Relaxed surfaces of Hf3B4In (P-6m2)

Miller indices refer to the conventional cell with roughly a = 3.2 Å, c = 11.7 Å. A slab's termination, or an adsorbate's site, needn't be the most stable one. Unless it was free, the lattice is the bulk crystal's, which may come from another functional.

A (0001) slab (4 B, 3 Hf and 1 In atoms), relaxed in r2SCAN with the first 3 atoms held:
8
Lattice="3.1766 0 0 -1.5883 2.7511 0 0 0 24.2845" pbc="T T F"
B 1.588 0.917 11.652
B 0 1.834 11.661
Hf 0 0 13.394
In 0 1.834 7.481
Hf 0 0 10.003
B 1.588 0.917 15.137
B 0 1.834 15.137
Hf 0 0 16.802
